Relaxed structures from a DFT study of the aqueous equilibrium [CdCl3(H2O)3]⁻ ⇌ [CdCl3(OH)(H2O)]²⁻ + H2O + H⁺

They can include metastable forms and fragments. Learned potentials proposed many of the starting structures.

A dissolved species (1 Cd, 3 Cl, 2 H and 1 O atoms, charge -1, singlet), relaxed in B3LYP-D4 in a continuum of water:
7
pbc="F F F"
Cd -0.575 -0.509 0.551
Cl -2.29 -0.83 -1.206
Cl -1.115 1.084 2.367
Cl 0.793 -2.483 1.151
O 1.08 0.784 -0.582
H 0.709 1.623 -0.901
H 1.398 0.331 -1.38

A dissolved species (1 Cd, 3 Cl, 4 H and 2 O atoms, charge -1, singlet), relaxed in B3LYP-D4 in a continuum of water:
10
pbc="F F F"
Cd 0.131 0.244 0.164
Cl 0.669 -2.128 0.758
Cl 1.196 2.067 1.484
Cl -1.425 0.834 -1.705
O 1.994 0.12 -1.519
O -1.888 0.094 1.65
H 2.284 -0.807 -1.525
H -2.659 0.118 1.06
H 1.597 0.257 -2.395
H -1.899 -0.8 2.029

A dissolved species (1 Cd and 3 Cl atoms, charge -1, singlet), relaxed in B3LYP-D4 in a continuum of water:
4
pbc="F F F"
Cd 0.001 0.007 -0.002
Cl -0.327 1.648 1.775
Cl 2.18 -1.05 -0.309
Cl -1.855 -0.606 -1.465

A dissolved species (1 Cd, 3 Cl, 6 H and 3 O atoms, charge -1, singlet), relaxed in B3LYP-D4 in a continuum of water:
13
pbc="F F F"
Cd 0.776 -0.015 0.417
Cl 1.175 -2.198 1.689
Cl 2.763 0.283 -1.162
Cl 0.883 1.876 2.143
O -1.61 -0.265 1.163
O -0.443 1.677 -0.982
O -0.215 -1.4 -1.415
H -1.717 0.451 1.811
H -1.592 -1.074 1.7
H -0.418 2.473 -0.426
H 0.14 1.887 -1.73
H -0.204 -2.317 -1.098
H 0.462 -1.377 -2.112

A dissolved species (1 Cd, 3 Cl, 2 H and 1 O atoms, charge -1, singlet), relaxed in B3LYP-D4 in a continuum of water:
7
pbc="F F F"
Cd 0.631 -0.003 -0.692
Cl 1.824 2.019 0.102
Cl 1.787 -2.167 -0.36
Cl -0.722 0.254 -2.749
O -1.123 -0.244 0.902
H -1.627 0.579 1.01
H -0.77 -0.438 1.786

A dissolved species (1 Cd, 3 Cl, 6 H and 3 O atoms, charge -1, singlet), relaxed in B3LYP-D4 in a continuum of water:
13
pbc="F F F"
Cd -0.352 -0.622 0.645
Cl -0.149 -0.363 3.169
Cl 0.884 -2.795 0.036
Cl -2.826 -1.018 0.139
O -0.076 -0.279 -1.871
O 1.879 0.475 0.48
O -0.92 1.783 0.343
H -1.875 1.76 0.166
H -0.979 -0.369 -2.217
H 2.489 -0.25 0.268
H -0.526 2.09 -0.49
H 0.341 -1.137 -2.059
H 2.109 0.726 1.39

A dissolved species (1 Cd, 3 Cl, 6 H and 3 O atoms, charge -1, singlet), relaxed in B3LYP-D4 in a continuum of water:
13
pbc="F F F"
Cd -0.328 1.005 -0.058
Cl 1.052 1.99 1.878
Cl 0.854 1.702 -2.23
Cl -2.56 2.196 -0.03
O 1.709 -0.646 -0.032
O -1.027 -0.664 1.637
O -1.187 -0.888 -1.401
H 2.166 -0.17 0.683
H -0.614 -1.519 1.434
H -0.899 -0.672 -2.304
H 2.098 -0.283 -0.847
H -0.687 -1.688 -1.173
H -0.575 -0.363 2.443

A dissolved species with 12 outer waters (1 Cd, 3 Cl, 28 H and 14 O atoms, charge -1, singlet), relaxed in B3LYP-D4 in a continuum of water:
46
pbc="F F F"
Cd 0.394 -0.08 0.651
Cl 1.459 -2.084 1.704
Cl 1.233 2.224 1.389
Cl -1.609 -0.286 -0.937
O 1.888 -0.102 -1.257
O -1.226 0.169 2.429
H 2.551 -0.838 -1.263
H -1.788 0.965 2.254
H 1.362 -0.245 -2.085
H -1.841 -0.602 2.493
O -1.497 -2.336 5.287
H -0.957 -1.506 5.245
H -2.071 -2.225 6.06
O -1.246 -3.787 1.174
H -1.84 -3.245 1.74
H -0.381 -3.343 1.273
O 1.87 -2.821 -3.724
H 2.263 -2.841 -4.609
H 1.29 -2.023 -3.717
O 0.487 3.519 -2.759
H 1.313 3.193 -2.325
H -0.204 3.391 -2.076
O 0.079 1.771 -4.799
H 0.228 2.44 -4.077
H 0.788 1.93 -5.441
O 3.552 -2.241 -1.632
H 3.035 -2.505 -2.434
H 4.421 -1.976 -1.968
O -2.689 2.43 1.89
H -2.337 2.708 1.016
H -3.628 2.247 1.734
O -1.278 2.926 -0.548
H -0.478 2.856 0.015
H -1.452 2 -0.818
O 2.723 2.51 -1.456
H 2.46 2.735 -0.543
H 2.529 1.543 -1.484
O -2.7 -2.096 2.861
H -3.666 -2.057 2.924
H -2.368 -2.237 3.786
O 0.31 -0.567 -3.442
H -0.475 -0.569 -2.857
H 0.24 0.262 -3.984
O -0.028 -0.048 4.873
H -0.28 0.695 5.441
H -0.437 0.147 3.993

A dissolved species with 12 outer waters (1 Cd, 3 Cl, 26 H and 13 O atoms, charge -1, singlet), relaxed in B3LYP-D4 in a continuum of water:
43
pbc="F F F"
Cd -1.222 -1.998 0.48
Cl -2.716 -2.441 -1.488
Cl -2.598 -1.302 2.447
Cl 0.394 -3.853 0.933
O 0.152 -0.276 -0.017
H -0.249 0.489 -0.515
H 0.987 -0.547 -0.485
O -3.475 0.718 -1.633
H -3.79 0.877 -0.707
H -3.302 -0.243 -1.667
O 2.701 1.698 -1.415
H 2.669 0.716 -1.341
H 1.807 1.951 -1.694
O -0.913 1.373 3.348
H -1.44 0.566 3.195
H -0.002 1.114 3.066
O 3.04 2.507 1.199
H 2.923 2.275 0.244
H 2.642 3.386 1.294
O 2.566 -1.025 -0.974
H 2.349 -1.863 -1.455
H 2.837 -1.312 -0.069
O -4.098 1.237 0.997
H -3.377 1.902 1.133
H -3.762 0.439 1.449
O 2.906 -1.823 1.672
H 2.188 -2.481 1.595
H 2.457 -1.016 2.018
O -1.047 1.791 -1.177
H -1.932 1.433 -1.463
H -0.656 2.218 -1.954
O -1.914 2.917 1.272
H -1.485 2.403 1.998
H -1.488 2.611 0.444
O 1.475 0.511 2.271
H 2.046 1.259 1.967
H 0.954 0.275 1.468
O 1.718 -3.389 -2.056
H 1.289 -3.668 -1.224
H 0.975 -3.082 -2.631
O -0.34 -2.436 -3.635
H -0.16 -1.511 -3.862
H -1.108 -2.396 -3.028

A dissolved species with 12 outer waters (1 Cd, 3 Cl, 30 H and 15 O atoms, charge -1, singlet), relaxed in B3LYP-D4 in a continuum of water:
49
pbc="F F F"
Cd 1.197 0.68 -0.252
Cl 2.021 -1.393 1.18
Cl 3.155 0.749 -2.02
Cl 2.212 2.626 1.204
O -0.713 0.738 1.189
O -0.216 2.142 -1.544
O -0.058 -0.857 -1.624
H -1.199 1.591 1.274
H -0.478 0.443 2.101
H -0.205 3.038 -1.126
H 0.166 2.244 -2.45
H -0.355 -1.611 -1.062
H 0.541 -1.258 -2.291
O -2.736 -0.941 0.51
H -2.001 -0.323 0.746
H -2.252 -1.751 0.255
O 0.123 -0.343 3.571
H 0.803 -0.823 3.057
H 0.584 0.465 3.911
O 1.422 1.984 4.21
H 0.82 2.677 4.522
H 1.652 2.247 3.29
O 0.427 -5.049 -1.076
H 1.303 -4.585 -1.12
H 0.574 -5.821 -0.51
O 2.686 -3.515 -1.203
H 2.548 -2.886 -0.465
H 2.487 -2.983 -2.006
O -2.902 1.446 -1.224
H -1.953 1.592 -1.442
H -2.934 0.551 -0.832
O -2.553 -1.361 3.402
H -2.739 -1.271 2.446
H -1.648 -1.003 3.502
O -0.718 -2.883 0.155
H 0.019 -2.571 0.715
H -0.385 -3.719 -0.256
O -0.201 4.39 0.039
H 0.555 4.005 0.53
H -0.995 4.029 0.492
O -2.354 2.944 1.014
H -2.746 2.479 0.233
H -3.077 3.087 1.642
O 1.108 2.228 -3.936
H 0.741 1.607 -4.584
H 1.855 1.745 -3.52
O 1.956 -1.823 -3.291
H 1.981 -1.945 -4.252
H 2.481 -1.012 -3.103

A dissolved species with 12 outer waters (1 Cd, 3 Cl, 30 H and 15 O atoms, charge -1, singlet), relaxed in B3LYP-D4 in a continuum of water:
49
pbc="F F F"
Cd -0.228 -0.537 -0.03
Cl 2.118 0.159 -1.088
Cl -1.656 -0.155 -2.221
Cl -2.356 -1.339 1.307
O 0.5 -2.793 -0.46
O -0.636 1.705 0.626
O 1.058 -0.852 2.039
H -0.123 -3.438 -0.032
H 1.378 -2.898 -0.038
H -1.611 1.853 0.574
H -0.333 1.808 1.568
H 1.86 -1.346 1.765
H 0.573 -1.456 2.655
O 2.737 3.204 -0.199
H 2.674 2.247 -0.398
H 1.88 3.552 -0.537
O -0.548 -2.379 3.648
H -0.405 -3.333 3.551
H -1.277 -2.17 3.022
O 0.544 1.699 3.038
H 0.885 0.81 2.798
H 1.305 2.315 2.904
O -0.405 -3.011 -3.064
H 0.092 -3.002 -2.215
H -0.851 -2.141 -3.055
O 0.123 3.683 -1.138
H -0.122 2.998 -0.469
H 0.258 3.155 -1.961
O 2.584 3.475 2.517
H 3.445 3.226 2.885
H 2.687 3.381 1.534
O -1.515 -4.318 0.49
H -1.983 -3.509 0.783
H -1.891 -4.516 -0.402
O 0.528 1.929 -3.262
H -0.257 1.36 -3.115
H 1.227 1.439 -2.786
O -2.381 -4.692 -2.112
H -2.242 -5.582 -2.468
H -1.688 -4.13 -2.542
O -3.213 2.023 -0.253
H -2.975 1.354 -0.922
H -3.056 2.887 -0.702
O 3.018 -2.294 0.68
H 3.884 -2.692 0.858
H 3.172 -1.578 0.031
O -2.517 4.42 -1.482
H -1.544 4.277 -1.373
H -2.717 5.205 -0.949

A dissolved species (1 Cd, 3 Cl, 1 H and 1 O atoms, charge -2, singlet), relaxed in B3LYP-D4 in a continuum of water:
6
pbc="F F F"
Cd -0.042 0.377 0.003
Cl -0.781 1.865 -1.905
Cl -1.646 0.587 1.953
Cl 2.27 1.071 0.779
O -0.021 -1.656 -0.781
H 0.22 -2.243 -0.049

A dissolved species (1 Cd, 3 Cl, 1 H and 1 O atoms, charge -2, singlet), relaxed in B3LYP-D4 in a continuum of water:
6
pbc="F F F"
Cd 0.208 0.247 -0.199
Cl 1.815 -0.523 -1.999
Cl -1.964 1.012 -1.26
Cl 1.271 2.171 1.063
O -0.185 -1.398 1.176
H -1.146 -1.508 1.218

A dissolved species (1 Cd, 3 Cl, 1 H and 1 O atoms, charge -2, singlet), relaxed in B3LYP-D4 in a continuum of water:
6
pbc="F F F"
Cd -0.125 -0.164 -0.318
Cl 2.196 -0.212 -1.333
Cl -1.553 1.494 -1.603
Cl -1.189 -2.459 -0.445
O -0.055 0.39 1.789
H 0.725 0.951 1.91

A dissolved species with 12 outer waters (1 Cd, 3 Cl, 25 H and 13 O atoms, charge -2, singlet), relaxed in B3LYP-D4 in a continuum of water:
42
pbc="F F F"
Cd 0.149 1.145 -2.402
Cl 1.643 -0.26 -3.897
Cl -1.59 2.462 -3.666
Cl 1.695 2.889 -1.303
O -0.774 -0.178 -0.981
H -1.64 0.174 -0.69
O 3.949 0.583 -1.739
H 3.431 0.245 -2.497
H 3.465 1.395 -1.493
O -3.25 0.757 0.145
H -2.857 1.563 0.547
H -3.234 0.072 0.852
O 3.047 -1.287 0.163
H 3.41 -0.599 -0.439
H 2.235 -0.878 0.557
O -1.21 4.436 -1.143
H -1.497 3.932 -1.933
H -0.252 4.251 -1.104
O -0.732 -2.532 1.713
H -0.744 -2.772 0.749
H -0.181 -1.712 1.718
O 0.71 -0.276 1.16
H 0.14 -0.207 0.323
H 0.72 0.64 1.518
O 1.965 -2.825 -1.854
H 2.372 -2.331 -1.099
H 1.864 -2.142 -2.545
O -1.985 3.068 1.091
H -2.485 3.658 1.676
H -1.778 3.606 0.284
O -0.721 -2.82 -1.012
H 0.209 -2.966 -1.299
H -0.808 -1.819 -1.062
O -3.202 -1.336 1.993
H -3.279 -1.063 2.92
H -2.322 -1.788 1.934
O 0.652 2.453 1.773
H -0.296 2.676 1.627
H 1.069 2.66 0.914
O 0.551 -4.512 3.129
H 0.113 -3.797 2.605
H 1.448 -4.566 2.767

A dissolved species with 12 outer waters (1 Cd, 3 Cl, 27 H and 14 O atoms, charge -2, singlet), relaxed in B3LYP-D4 in a continuum of water:
45
pbc="F F F"
Cd -0.237 -0.631 -0.119
Cl -0.327 -2.444 -1.926
Cl -2.689 0.412 -0.573
Cl 0.949 1.556 -0.744
O -0.808 -1.472 1.824
H -1.776 -1.567 1.876
O 2.02 -1.472 0.571
H 1.747 -2.309 1.015
H 2.346 -0.892 1.31
O 2.902 -2.076 -1.96
H 2.777 -1.82 -1.016
H 2.01 -2.4 -2.194
O 2.625 0.372 -3.238
H 2.23 0.885 -2.507
H 2.818 -0.502 -2.818
O -0.091 2.574 3.314
H -0.671 2.665 2.525
H -0.067 1.608 3.513
O -1.466 2.976 0.901
H -0.665 2.846 0.358
H -2.041 2.246 0.593
O -1.828 1.412 -3.54
H -1.09 0.812 -3.812
H -2.067 1.119 -2.638
O 2.745 0.022 2.734
H 2.734 0.972 2.474
H 1.888 -0.088 3.211
O 0.194 -0.134 3.769
H -0.254 -0.68 3.026
H -0.051 -0.555 4.606
O -3.98 0.977 -5.193
H -3.199 1.147 -4.609
H -3.956 1.689 -5.849
O 2.333 2.68 1.975
H 2.029 2.429 1.081
H 1.493 2.728 2.495
O -3.773 -1.551 1.692
H -4.173 -1.039 2.412
H -3.609 -0.893 0.984
O 0.743 -3.573 1.836
H 0.059 -2.831 1.902
H 1.033 -3.737 2.745
O 0.15 -0.348 -4.31
H -0.053 -1.066 -3.674
H 1.045 -0.045 -4.026
